Relaxed structures: Pm-3m CoAl(110) on P63/mmc Tm(0001)

8 cells of CoAl(110) on 8 of Tm(0001), with [1-11] along [5-4-10]; the film is strained by +1.3% and −4.1% in the plane and +0.7% along its normal. The learned potential PET-MAD placed the film on the substrate, for up to three pairs of terminations. DFT then relaxed up to 6 Å on each side of the interface, with the rest of the substrate held and the rest of the film rigid, and the same atoms of each slab alone.

The interface (48 Al, 48 Co and 40 Tm atoms), relaxed in r2SCAN+rVV10:
136
Lattice="-1.7739 9.2176 0 -8.8697 -3.0725 0 0 0 38.4" pbc="T T F"
Tm -7.095 -2.062 7.124
Tm -8.869 1.011 7.124
Tm -5.321 1.011 7.124
Tm -1.773 1.011 7.124
Tm -7.095 4.083 7.124
Tm -3.547 4.083 7.124
Tm -5.321 7.156 7.124
Tm -1.773 7.156 7.124
Tm -8.869 -1.027 9.91
Tm -5.321 -1.027 9.91
Tm -7.095 2.046 9.91
Tm -3.547 2.046 9.91
Tm -8.869 5.118 9.91
Tm -5.321 5.118 9.91
Tm -1.773 5.118 9.91
Tm -3.547 8.191 9.91
Tm -7.096 -2.048 12.809
Tm -8.87 1.024 12.809
Tm -5.322 1.024 12.809
Tm -1.774 1.024 12.809
Tm -7.096 4.097 12.809
Tm -3.548 4.097 12.809
Tm -5.322 7.169 12.809
Tm -1.774 7.169 12.809
Tm -5.3 -1.048 15.49
Tm -7.065 2.038 15.547
Tm -3.533 2.049 15.502
Tm -5.299 5.113 15.498
Tm -3.54 8.221 15.543
Tm -8.851 -1.013 15.573
Tm -8.831 5.113 15.584
Tm -1.752 5.151 15.585
Tm -3.552 4.136 18.274
Tm -5.314 7.097 18.274
Tm -5.216 0.875 18.372
Tm -1.859 1.137 18.37
Tm -7.014 3.983 18.406
Tm -1.851 7.243 18.4
Tm -7.03 -2.087 18.474
Tm -8.971 1.077 18.47
Co -3.569 1.036 20.734
Co -4.462 5.643 20.73
Co -5.588 -0.869 20.751
Co -1.557 2.928 20.775
Al -2.031 5.242 20.808
Al -6.886 6.035 20.821
Al -8.009 -0.509 20.898
Co -8.422 1.829 20.891
Co -6.449 3.72 20.92
Al -8.889 4.102 20.855
Co -9.365 6.373 20.89
Co -2.461 7.565 20.909
Al -4.87 7.984 20.948
Al -1.09 0.629 21.021
Al -6.055 1.436 21.004
Al -4.042 3.303 20.955
Al -6.549 -1.848 22.842
Al -4.567 0.074 22.844
Al -9.463 0.838 22.844
Al -3.472 6.585 22.848
Co -8.994 -1.458 22.948
Co -7.016 0.449 22.942
Al -2.577 1.989 22.852
Al -7.455 2.77 22.908
Co -9.901 3.139 22.904
Co -3.01 4.294 22.918
Al -5.441 4.696 22.854
Co -7.885 5.068 22.905
Al -10.332 5.436 22.909
Co -5.904 6.988 22.914
Co -2.139 -0.313 22.967
Co -5.005 2.373 22.963
Co -5.57 -0.891 24.898
Al -8.005 -0.505 24.924
Al -1.134 0.648 24.926
Co -3.572 1.031 24.907
Al -6.008 1.414 24.924
Co -8.454 1.797 24.904
Co -1.571 2.953 24.901
Al -4.006 3.338 24.917
Co -6.449 3.723 24.91
Al -8.893 4.104 24.905
Al -2.017 5.257 24.905
Co -4.458 5.64 24.901
Al -6.898 6.023 24.905
Co -9.331 6.411 24.903
Co -2.468 7.556 24.91
Al -4.911 7.941 24.918
Al -6.565 -1.85 26.924
Co -9.003 -1.465 26.91
Co -2.129 -0.313 26.91
Al -4.569 0.071 26.924
Co -7.008 0.455 26.91
Al -9.447 0.839 26.924
Al -2.574 1.991 26.924
Co -5.012 2.376 26.91
Al -7.452 2.759 26.924
Co -9.89 3.144 26.91
Co -3.016 4.296 26.91
Al -5.456 4.679 26.924
Co -7.895 5.064 26.91
Al -10.334 5.448 26.924
Al -3.46 6.6 26.924
Co -5.899 6.984 26.91
Co -5.566 -0.889 28.883
Al -8.005 -0.505 28.923
Al -1.131 0.647 28.923
Co -3.571 1.031 28.883
Al -6.01 1.415 28.923
Co -8.449 1.799 28.883
Co -1.575 2.952 28.883
Al -4.014 3.336 28.923
Co -6.453 3.72 28.883
Al -8.892 4.104 28.923
Al -2.018 5.256 28.923
Co -4.457 5.64 28.883
Al -6.896 6.024 28.923
Co -9.336 6.408 28.883
Co -2.462 7.561 28.883
Al -4.901 7.945 28.923
Co -9.002 -1.464 30.824
Co -2.128 -0.312 30.824
Co -7.006 0.456 30.824
Co -5.011 2.377 30.824
Co -9.889 3.145 30.824
Co -3.015 4.297 30.824
Co -7.893 5.065 30.824
Co -5.898 6.985 30.824
Al -6.564 -1.846 31.006
Al -4.569 0.074 31.006
Al -9.447 0.843 31.006
Al -2.573 1.995 31.006
Al -7.451 2.763 31.006
Al -5.456 4.683 31.006
Al -10.334 5.451 31.006
Al -3.46 6.604 31.006

The strained slab of Pm-3m CoAl(110) alone (48 Al and 48 Co atoms), relaxed in r2SCAN+rVV10:
96
Lattice="-1.7739 9.2176 0 -8.8697 -3.0725 0 0 0 24" pbc="T T F"
Al -8.01 -0.51 6.846
Al -1.136 0.642 6.846
Al -6.014 1.41 6.846
Al -4.018 3.33 6.846
Al -8.897 4.098 6.846
Al -2.023 5.25 6.846
Al -6.901 6.019 6.846
Al -4.905 7.939 6.846
Co -5.57 -0.895 7.063
Co -3.575 1.026 7.063
Co -8.453 1.794 7.063
Co -1.579 2.946 7.063
Co -6.457 3.714 7.063
Co -4.462 5.635 7.063
Co -9.34 6.403 7.063
Co -2.466 7.555 7.063
Al -6.568 -1.855 8.972
Co -9.007 -1.471 8.996
Co -2.133 -0.319 8.996
Al -4.573 0.065 8.972
Co -7.012 0.45 8.996
Al -9.451 0.834 8.972
Al -2.577 1.986 8.972
Co -5.016 2.37 8.996
Al -7.455 2.754 8.972
Co -9.894 3.138 8.996
Co -3.02 4.29 8.996
Al -5.46 4.674 8.972
Co -7.899 5.058 8.996
Al -10.338 5.442 8.972
Al -3.464 6.595 8.972
Co -5.903 6.979 8.996
Co -5.571 -0.895 10.994
Al -8.01 -0.511 10.979
Al -1.136 0.641 10.979
Co -3.575 1.026 10.994
Al -6.014 1.41 10.979
Co -8.453 1.794 10.994
Co -1.579 2.946 10.994
Al -4.018 3.33 10.979
Co -6.457 3.714 10.994
Al -8.896 4.098 10.979
Al -2.023 5.25 10.979
Co -4.462 5.634 10.994
Al -6.901 6.019 10.979
Co -9.34 6.402 10.994
Co -2.466 7.555 10.994
Al -4.905 7.939 10.979
Al -6.569 -1.855 13.003
Co -9.007 -1.471 12.99
Co -2.133 -0.318 12.99
Al -4.573 0.065 13.003
Co -7.011 0.45 12.99
Al -9.451 0.833 13.003
Al -2.577 1.985 13.003
Co -5.016 2.37 12.99
Al -7.456 2.753 13.003
Co -9.894 3.138 12.99
Co -3.02 4.29 12.99
Al -5.46 4.674 13.003
Co -7.898 5.058 12.99
Al -10.338 5.442 13.003
Al -3.464 6.594 13.003
Co -5.903 6.979 12.99
Co -5.57 -0.894 14.963
Al -8.009 -0.51 15.002
Al -1.135 0.642 15.002
Co -3.574 1.026 14.963
Al -6.013 1.41 15.002
Co -8.453 1.794 14.963
Co -1.579 2.946 14.963
Al -4.018 3.33 15.002
Co -6.457 3.714 14.963
Al -8.896 4.098 15.002
Al -2.022 5.251 15.002
Co -4.461 5.635 14.963
Al -6.9 6.019 15.002
Co -9.34 6.403 14.963
Co -2.466 7.555 14.963
Al -4.905 7.939 15.002
Co -9.006 -1.469 16.904
Co -2.132 -0.317 16.904
Co -7.01 0.451 16.904
Co -5.014 2.371 16.904
Co -9.893 3.139 16.904
Co -3.019 4.291 16.904
Co -7.897 5.06 16.904
Co -5.901 6.98 16.904
Al -6.568 -1.851 17.085
Al -4.572 0.069 17.085
Al -9.451 0.837 17.085
Al -2.577 1.989 17.085
Al -7.455 2.757 17.085
Al -5.459 4.678 17.085
Al -10.338 5.446 17.085
Al -3.464 6.598 17.085
